Relaxed structures: Fm-3m RbCl(100) on P-4m2 InGaSb2(100) [zincblende (110)]

4 cells of RbCl(100) on 3 of InGaSb2(100), with [011] along [010]; the film is strained by +3.4% and −4.1% in the plane and +0.3% along its normal. The learned potential PET-MAD placed the film on the substrate, for up to three pairs of terminations. DFT then relaxed up to 6 Å on each side of the interface, with the rest of the substrate held and the rest of the film rigid, and the same atoms of each slab alone.

The interface (24 Cl, 15 Ga, 15 In, 24 Rb and 30 Sb atoms), relaxed in r2SCAN+rVV10:
108
Lattice="4.4447 0 0 0 19.1647 0 0 0 53.76" pbc="T T F"
Sb 4.442 1.559 6.767
Sb 4.442 7.947 6.767
Sb 4.442 14.336 6.767
Ga 2.219 2.757 7.628
Ga 2.219 9.146 7.628
Ga 2.219 15.534 7.628
In 0.003 0.08 9.2
In 0.003 6.468 9.2
In 0.003 12.856 9.2
Sb 2.222 4.736 9.36
Sb 2.222 11.124 9.36
Sb 2.222 17.512 9.36
Sb 0 1.708 11.528
Ga 2.222 3.194 11.528
Sb 0 8.096 11.528
Ga 2.222 9.582 11.528
Sb 0 14.484 11.528
Ga 2.222 15.971 11.528
In 0 0 13.75
Sb 2.222 4.681 13.75
In 0 6.388 13.75
Sb 2.222 11.069 13.75
In 0 12.776 13.75
Sb 2.222 17.457 13.75
Sb 0 1.708 15.972
Ga 2.222 3.194 15.972
Sb 0 8.096 15.972
Ga 2.222 9.582 15.972
Sb 0 14.484 15.972
Ga 2.222 15.971 15.972
In 0 0 18.195
Sb 2.222 4.681 18.195
In 0 6.388 18.195
Sb 2.222 11.069 18.195
In 0 12.776 18.195
Sb 2.222 17.457 18.195
Sb 0 1.708 20.417
Ga 2.222 3.194 20.417
Sb 0 8.096 20.417
Ga 2.222 9.582 20.417
Sb 0 14.484 20.417
Ga 2.222 15.971 20.417
In 0 6.37 22.63
Sb 2.221 11.081 22.613
In 4.444 12.786 22.636
Sb 2.222 17.501 22.597
In 0 0.056 22.712
Sb 2.222 4.651 22.654
Sb 4.444 8.162 24.83
Sb 0.002 14.548 24.83
Ga 2.224 16.046 24.808
Ga 2.223 3.209 24.918
Ga 2.222 9.659 24.863
Sb 0.001 1.703 25.021
In 4.44 6.009 26.559
In 0.002 12.387 26.56
In 0.001 18.827 27.006
Sb 2.218 4.529 27.243
Sb 2.224 10.85 27.241
Sb 2.222 17.168 27.158
Cl 0.018 0.35 29.693
Rb 2.248 2.77 30.432
Rb 2.253 7.511 30.508
Rb 2.26 16.886 30.621
Cl 0.026 5.112 30.675
Cl 0.032 9.836 30.742
Rb 2.258 12.187 30.685
Cl 0.035 14.575 30.697
Cl 2.27 2.576 33.779
Rb 0.049 0.262 33.893
Rb 0.046 5.053 33.856
Cl 2.268 7.411 33.882
Rb 0.045 9.804 33.905
Cl 2.271 12.235 33.939
Rb 0.052 14.594 33.897
Cl 2.273 17.078 33.857
Cl 0.059 0.236 37.154
Rb 2.281 2.632 37.154
Cl 0.059 5.027 37.154
Rb 2.281 7.423 37.154
Cl 0.059 9.818 37.154
Rb 2.281 12.214 37.154
Cl 0.059 14.61 37.154
Rb 2.281 17.005 37.154
Rb 0.059 0.236 40.44
Cl 2.281 2.632 40.44
Rb 0.059 5.027 40.44
Cl 2.281 7.423 40.44
Rb 0.059 9.818 40.44
Cl 2.281 12.214 40.44
Rb 0.059 14.61 40.44
Cl 2.281 17.005 40.44
Cl 0.062 0.243 43.738
Rb 2.288 2.639 43.726
Cl 0.062 5.034 43.738
Rb 2.288 7.43 43.726
Cl 0.062 9.825 43.738
Rb 2.288 12.222 43.726
Cl 0.062 14.617 43.738
Rb 2.288 17.013 43.726
Rb 0.056 0.24 46.984
Cl 2.276 2.637 46.987
Rb 0.056 5.031 46.984
Cl 2.276 7.428 46.987
Rb 0.056 9.823 46.984
Cl 2.276 12.219 46.987
Rb 0.056 14.614 46.984
Cl 2.276 17.011 46.987

The strained slab of Fm-3m RbCl(100) alone (24 Cl and 24 Rb atoms), relaxed in r2SCAN+rVV10:
48
Lattice="4.4447 0 0 0 19.1647 0 0 0 30.24" pbc="T T F"
Cl 0.048 0.246 6.93
Rb 2.273 2.644 6.939
Cl 0.048 5.034 6.934
Rb 2.266 7.43 6.943
Cl 0.036 9.827 6.932
Rb 2.259 12.22 6.933
Cl 0.039 14.618 6.93
Rb 2.273 17.014 6.934
Rb 0.065 0.232 10.186
Cl 2.285 2.629 10.186
Rb 0.065 5.022 10.191
Cl 2.287 7.423 10.187
Rb 0.074 9.818 10.187
Cl 2.295 12.214 10.185
Rb 0.073 14.606 10.186
Cl 2.288 17.003 10.185
Cl 0.065 0.229 13.477
Rb 2.287 2.625 13.477
Cl 0.065 5.02 13.477
Rb 2.287 7.416 13.477
Cl 0.065 9.812 13.477
Rb 2.287 12.207 13.477
Cl 0.065 14.603 13.477
Rb 2.287 16.998 13.477
Rb 0.065 0.229 16.763
Cl 2.287 2.625 16.763
Rb 0.065 5.02 16.763
Cl 2.287 7.416 16.763
Rb 0.065 9.812 16.763
Cl 2.287 12.207 16.763
Rb 0.065 14.603 16.763
Cl 2.287 16.998 16.763
Rb 2.294 2.632 20.05
Rb 2.294 7.423 20.05
Rb 2.294 12.215 20.05
Rb 2.294 17.006 20.05
Cl 0.068 0.236 20.062
Cl 0.068 5.027 20.062
Cl 0.068 9.819 20.062
Cl 0.068 14.61 20.062
Rb 0.062 0.233 23.308
Cl 2.282 2.63 23.311
Rb 0.062 5.025 23.308
Cl 2.282 7.421 23.311
Rb 0.062 9.816 23.308
Cl 2.282 12.213 23.311
Rb 0.062 14.607 23.308
Cl 2.282 17.004 23.311

The interface (24 Cl, 15 Ga, 15 In, 24 Rb and 30 Sb atoms), relaxed in r2SCAN+rVV10:
108
Lattice="4.4447 0 0 0 19.1647 0 0 0 53.76" pbc="T T F"
Sb 2.215 4.46 6.679
Sb 2.215 10.848 6.679
Sb 2.215 17.236 6.679
In 4.438 5.939 7.43
In 4.438 12.327 7.43
In 4.438 18.715 7.43
Sb 0.003 1.752 9.121
Ga 2.228 3.246 9.061
Sb 0.003 8.14 9.121
Ga 2.228 9.634 9.061
Sb 0.003 14.528 9.121
Ga 2.228 16.023 9.061
In 0 0 11.339
Sb 2.222 4.681 11.339
In 0 6.388 11.339
Sb 2.222 11.069 11.339
In 0 12.776 11.339
Sb 2.222 17.457 11.339
Sb 0 1.708 13.561
Ga 2.222 3.194 13.561
Sb 0 8.096 13.561
Ga 2.222 9.582 13.561
Sb 0 14.484 13.561
Ga 2.222 15.971 13.561
In 0 0 15.783
Sb 2.222 4.681 15.783
In 0 6.388 15.783
Sb 2.222 11.069 15.783
In 0 12.776 15.783
Sb 2.222 17.457 15.783
Sb 0 1.708 18.006
Ga 2.222 3.194 18.006
Sb 0 8.096 18.006
Ga 2.222 9.582 18.006
Sb 0 14.484 18.006
Ga 2.222 15.971 18.006
In 0 0 20.228
Sb 2.222 4.681 20.228
In 0 6.388 20.228
Sb 2.222 11.069 20.228
In 0 12.776 20.228
Sb 2.222 17.457 20.228
Ga 2.216 3.175 22.414
Ga 2.219 9.561 22.422
Ga 2.217 15.958 22.424
Sb 4.439 1.682 22.491
Sb 4.441 8.058 22.498
Sb 4.44 14.457 22.494
Sb 2.212 4.679 24.628
Sb 2.213 11.092 24.616
Sb 2.211 17.513 24.609
In 4.433 0.067 24.825
In 4.434 6.403 24.812
In 4.435 12.811 24.811
Ga 2.208 2.709 26.396
Ga 2.209 9.117 26.37
Ga 2.208 15.56 26.382
Sb 4.432 7.91 27.217
Sb 4.431 14.358 27.186
Sb 4.43 1.537 27.272
Cl 2.187 1.891 30.637
Cl 2.185 16.218 30.565
Rb 4.408 18.628 30.639
Rb 4.408 4.288 30.662
Cl 2.186 6.646 30.701
Cl 2.184 11.395 30.676
Rb 4.407 9.031 30.793
Rb 4.406 13.78 30.795
Rb 2.176 1.857 33.933
Cl 4.397 4.246 33.928
Rb 2.175 16.238 33.919
Cl 4.397 18.621 33.909
Rb 2.174 6.634 33.964
Cl 4.396 9.04 33.989
Rb 2.174 11.429 33.968
Cl 4.396 13.837 33.983
Cl 2.166 1.855 37.227
Rb 4.389 4.251 37.227
Cl 2.166 6.646 37.227
Rb 4.389 9.042 37.227
Cl 2.166 11.437 37.227
Rb 4.389 13.833 37.227
Cl 2.166 16.229 37.227
Rb 4.389 18.624 37.227
Rb 2.166 1.855 40.513
Cl 4.389 4.251 40.513
Rb 2.166 6.646 40.513
Cl 4.389 9.042 40.513
Rb 2.166 11.437 40.513
Cl 4.389 13.833 40.513
Rb 2.166 16.229 40.513
Cl 4.389 18.624 40.513
Cl 2.17 1.862 43.811
Rb 4.396 4.258 43.799
Cl 2.17 6.653 43.811
Rb 4.396 9.049 43.799
Cl 2.17 11.444 43.811
Rb 4.396 13.841 43.799
Cl 2.17 16.236 43.811
Rb 4.396 18.632 43.799
Rb 2.164 1.859 47.058
Cl 4.384 4.256 47.06
Rb 2.164 6.65 47.058
Cl 4.384 9.047 47.06
Rb 2.164 11.442 47.058
Cl 4.384 13.838 47.06
Rb 2.164 16.233 47.058
Cl 4.384 18.63 47.06
